Relaxed structures: Fm-3m BaS(100) on P-4m2 AlInP2(001) [zincblende (100)]

8 cells of BaS(100) on 10 of AlInP2(001), with [010] along [1-30]; the film is strained by −1.0% and −1.0% in the plane and +0.6% along its normal. The learned potential PET-MAD placed the film on the substrate, for up to three pairs of terminations. DFT then relaxed up to 6 Å on each side of the interface, with the rest of the substrate held and the rest of the film rigid, and the same atoms of each slab alone.

The interface (40 Al, 48 Ba, 40 In, 80 P and 48 S atoms), relaxed in r2SCAN+rVV10:
256
Lattice="-3.9996 11.9988 0 -11.9988 -3.9996 0 0 0 53.76" pbc="T T F"
In -8.003 0.006 7.209
In -0.004 0.006 7.209
In -12.003 4.006 7.209
In -4.003 4.006 7.209
In -8.003 8.006 7.209
P -8.001 -2.346 7.511
P -12.001 -1.64 7.511
P -12 1.654 7.511
P -4.001 1.654 7.511
P -8.001 2.36 7.511
P -8.001 5.654 7.511
P -12.001 6.36 7.511
P -4.002 6.36 7.511
P -4.001 9.653 7.511
P -8.001 10.359 7.511
Al -10 -1.999 8.872
Al -6.002 -2 8.87
Al -10.002 1.999 8.87
Al -6.001 2.001 8.872
Al -2.003 1.999 8.87
Al -14.002 5.999 8.87
Al -10 6.001 8.872
Al -6.002 5.999 8.87
Al -2.001 6 8.872
Al -6.001 10 8.872
P -9.98 -0.001 10.191
P -6.015 0.001 10.19
P -1.981 -0.001 10.191
P -13.98 3.999 10.191
P -10.015 4.001 10.19
P -5.98 3.999 10.191
P -2.015 4.001 10.19
P -14.014 8 10.19
P -9.98 7.998 10.191
P -6.015 8 10.19
In -11.999 0 11.735
In -7.999 0 11.735
In -4 0 11.735
In 0 0 11.735
In -11.999 4 11.735
In -7.999 4 11.735
In -4 4 11.735
In -11.999 7.999 11.735
In -7.999 7.999 11.735
In -4 7.999 11.735
P -11.999 -2 13.284
P -7.999 -2 13.284
P -11.999 2 13.284
P -7.999 2 13.284
P -4 2 13.284
P -11.999 5.999 13.284
P -7.999 5.999 13.284
P -4 5.999 13.284
P -7.999 9.999 13.284
P -4 9.999 13.284
Al -9.999 -2 14.579
Al -5.999 -2 14.579
Al -9.999 2 14.579
Al -5.999 2 14.579
Al -2 2 14.579
Al -13.999 5.999 14.579
Al -9.999 5.999 14.579
Al -5.999 5.999 14.579
Al -2 5.999 14.579
Al -5.999 9.999 14.579
P -9.999 0 15.873
P -5.999 0 15.873
P -2 0 15.873
P -13.999 4 15.873
P -9.999 4 15.873
P -5.999 4 15.873
P -2 4 15.873
P -13.999 7.999 15.873
P -9.999 7.999 15.873
P -5.999 7.999 15.873
In -11.999 0 17.423
In -7.999 0 17.423
In -4 0 17.423
In 0 0 17.423
In -11.999 4 17.423
In -7.999 4 17.423
In -4 4 17.423
In -11.999 7.999 17.423
In -7.999 7.999 17.423
In -4 7.999 17.423
P -11.999 -2 18.972
P -7.999 -2 18.972
P -11.999 2 18.972
P -7.999 2 18.972
P -4 2 18.972
P -11.999 5.999 18.972
P -7.999 5.999 18.972
P -4 5.999 18.972
P -7.999 9.999 18.972
P -4 9.999 18.972
Al -9.999 -2 20.267
Al -5.999 -2 20.267
Al -9.999 2 20.267
Al -5.999 2 20.267
Al -2 2 20.267
Al -13.999 5.999 20.267
Al -9.999 5.999 20.267
Al -5.999 5.999 20.267
Al -2 5.999 20.267
Al -5.999 9.999 20.267
P -9.999 0 21.561
P -5.999 0 21.561
P -2 0 21.561
P -13.999 4 21.561
P -9.999 4 21.561
P -5.999 4 21.561
P -2 4 21.561
P -13.999 7.999 21.561
P -9.999 7.999 21.561
P -5.999 7.999 21.561
In -11.994 -0.056 23.092
In -7.999 0 23.111
In -4.005 0.058 23.092
In -12.003 3.987 23.123
In -7.999 4.014 23.071
In -4.008 4.02 23.127
In -11.999 7.986 23.071
In -7.996 8.014 23.123
In -3.992 11.978 23.128
In -4 8 23.16
P -7.94 -2.04 24.599
P -12.039 1.941 24.61
P -8.06 2.04 24.598
P -11.978 6.024 24.626
P -8.023 5.977 24.626
P -7.963 10.06 24.61
P -11.975 -2.025 24.668
P -4.025 2.026 24.669
P -4.027 5.996 24.789
P -3.975 10.003 24.79
Al -9.911 -1.999 25.901
Al -10.065 2.025 25.901
Al -6.09 2 25.902
Al -10.001 6 25.942
Al -9.936 9.975 25.903
Al -2.001 2.001 25.961
Al -13.913 1.897 26.053
Al -13.855 6.034 26.052
Al -6.147 5.966 26.053
Al -6.088 10.101 26.054
In -3.999 7.994 27.005
P -9.61 0.04 27.165
P -6.389 -0.039 27.168
P -10.437 4.024 27.247
P -9.566 7.975 27.249
P -1.836 0.111 27.417
P -13.636 3.945 27.372
P -5.867 3.926 27.352
P -2.165 3.891 27.419
P -14.134 8.075 27.352
P -6.361 8.054 27.373
In -11.804 -0.472 28.058
In -4.194 0.475 28.059
In -8.199 3.671 28.107
In -11.804 8.332 28.11
Ba -8.001 0.007 30.16
Ba -12.106 2.361 30.303
Ba -7.9 9.657 30.318
S -11.132 -0.878 30.493
S -4.872 0.895 30.492
S -8.74 3.025 30.51
Ba -10 6.007 30.504
S -11.264 8.988 30.51
Ba -2.003 2.01 30.562
Ba -4.003 8.009 30.629
Ba -5.689 4.064 30.662
Ba -14.315 7.952 30.663
S -2.853 5.124 30.809
S -12.986 5.219 30.783
S -7.016 6.798 30.786
S -5.153 10.894 30.812
S -8.002 0.009 33.603
Ba -11.012 -0.922 33.746
Ba -4.992 0.941 33.746
S -2.003 2.01 33.744
S -11.925 2.075 33.678
Ba -8.951 3.014 33.744
S -10.002 6.008 33.716
Ba -11.054 9.001 33.745
S -8.079 9.942 33.677
S -5.938 3.945 33.806
Ba -13.007 5.039 33.818
Ba -2.926 5.038 33.831
Ba -6.996 6.977 33.82
S -4.002 8.009 33.806
S -14.066 8.072 33.806
Ba -5.078 10.979 33.833
S -11.002 -0.991 36.977
Ba -8.002 0.009 36.977
S -5.002 1.009 36.977
Ba -12.002 2.009 36.977
Ba -2.003 2.009 36.977
S -9.002 3.009 36.977
Ba -6.002 4.009 36.977
S -13.002 5.009 36.977
S -3.002 5.008 36.977
Ba -10.002 6.008 36.977
S -7.002 7.008 36.977
Ba -14.001 8.008 36.977
Ba -4.002 8.008 36.977
S -11.002 9.008 36.977
Ba -8.002 10.008 36.977
S -5.002 11.008 36.977
Ba -11.002 -0.991 40.191
S -8.002 0.009 40.191
Ba -5.002 1.009 40.191
S -12.002 2.009 40.191
S -2.003 2.009 40.191
Ba -9.002 3.009 40.191
S -6.002 4.009 40.191
Ba -13.002 5.009 40.191
Ba -3.002 5.008 40.191
S -10.002 6.008 40.191
Ba -7.002 7.008 40.191
S -14.001 8.008 40.191
S -4.002 8.008 40.191
Ba -11.002 9.008 40.191
S -8.002 10.008 40.191
Ba -5.002 11.008 40.191
S -11 -0.987 43.417
Ba -7.999 0.011 43.408
S -5 1.013 43.417
Ba -11.998 2.011 43.408
Ba -1.999 2.011 43.408
S -9 3.012 43.417
Ba -5.999 4.011 43.408
S -13 5.012 43.417
S -3.001 5.012 43.417
Ba -9.998 6.011 43.408
S -7 7.012 43.417
Ba -13.998 8.011 43.408
Ba -3.999 8.011 43.408
S -11 9.012 43.417
Ba -7.998 10.011 43.408
S -5 11.012 43.417
Ba -10.998 -0.994 46.563
S -7.999 0.007 46.553
Ba -4.999 1.006 46.563
S -11.998 2.007 46.553
S -1.999 2.007 46.553
Ba -8.999 3.006 46.563
S -5.999 4.007 46.553
Ba -12.998 5.006 46.563
Ba -2.999 5.006 46.563
S -9.999 6.007 46.553
Ba -6.999 7.006 46.563
S -13.998 8.007 46.553
S -3.999 8.007 46.553
Ba -10.998 9.005 46.563
S -7.999 10.006 46.553
Ba -4.999 11.005 46.563

The strained slab of Fm-3m BaS(100) alone (48 Ba and 48 S atoms), relaxed in r2SCAN+rVV10:
96
Lattice="-3.9996 11.9988 0 -11.9988 -3.9996 0 0 0 30.24" pbc="T T F"
Ba -7.997 0.007 7.139
Ba -11.996 2.01 7.142
Ba -1.998 2.006 7.142
S -8.998 3.009 7.15
Ba -5.994 4.006 7.139
S -12.998 5.011 7.149
Ba -9.998 6.006 7.14
S -6.998 7.009 7.15
Ba -13.995 8.004 7.14
Ba -4 8.007 7.138
S -10.997 9.008 7.15
Ba -7.997 10.005 7.141
S -4.999 11.008 7.149
S -10.997 -0.989 7.152
S -4.996 1.008 7.152
S -2.997 5.008 7.151
Ba -11.001 -0.991 10.294
S -8.002 0.011 10.288
Ba -5.002 1.01 10.296
S -12.001 2.014 10.29
S -2.003 2.012 10.289
Ba -8.999 3.009 10.295
S -6.001 4.011 10.29
Ba -13.002 5.01 10.296
Ba -3.001 5.011 10.296
S -10.003 6.011 10.289
Ba -7.003 7.008 10.294
S -14.002 8.011 10.29
S -4.004 8.011 10.289
Ba -11.001 9.009 10.294
S -8.002 10.011 10.29
Ba -5.002 11.009 10.295
S -11.002 -0.99 13.516
Ba -8.002 0.01 13.516
S -5.003 1.01 13.516
Ba -12.002 2.01 13.516
Ba -2.003 2.01 13.516
S -9.002 3.01 13.516
Ba -6.002 4.009 13.516
S -13.002 5.009 13.516
S -3.003 5.009 13.516
Ba -10.002 6.009 13.516
S -7.002 7.009 13.516
Ba -14.002 8.009 13.516
Ba -4.003 8.009 13.516
S -11.002 9.009 13.516
Ba -8.002 10.009 13.516
S -5.003 11.009 13.516
Ba -11.002 -0.99 16.729
S -8.002 0.01 16.729
Ba -5.003 1.01 16.729
S -12.002 2.01 16.729
S -2.003 2.01 16.729
Ba -9.002 3.01 16.729
S -6.002 4.009 16.729
Ba -13.002 5.009 16.729
Ba -3.003 5.009 16.729
S -10.002 6.009 16.729
Ba -7.002 7.009 16.729
S -14.002 8.009 16.729
S -4.003 8.009 16.729
Ba -11.002 9.009 16.729
S -8.002 10.009 16.729
Ba -5.003 11.009 16.729
Ba -7.999 0.012 19.946
Ba -11.998 2.012 19.946
Ba -1.999 2.012 19.946
Ba -5.999 4.012 19.946
Ba -9.998 6.012 19.946
Ba -13.998 8.011 19.946
Ba -3.999 8.011 19.946
Ba -7.999 10.011 19.946
S -11 -0.986 19.955
S -5.001 1.013 19.955
S -9 3.013 19.955
S -13 5.013 19.955
S -3.001 5.013 19.955
S -7.001 7.013 19.955
S -11 9.013 19.955
S -5.001 11.012 19.955
Ba -10.999 -0.993 23.102
S -7.999 0.008 23.091
Ba -4.999 1.007 23.102
S -11.999 2.008 23.091
S -2 2.008 23.091
Ba -8.999 3.007 23.102
S -5.999 4.008 23.091
Ba -12.998 5.006 23.102
Ba -2.999 5.007 23.102
S -9.999 6.008 23.091
Ba -6.999 7.006 23.102
S -13.998 8.007 23.091
S -3.999 8.007 23.091
Ba -10.999 9.006 23.102
S -7.999 10.007 23.091
Ba -4.999 11.006 23.102
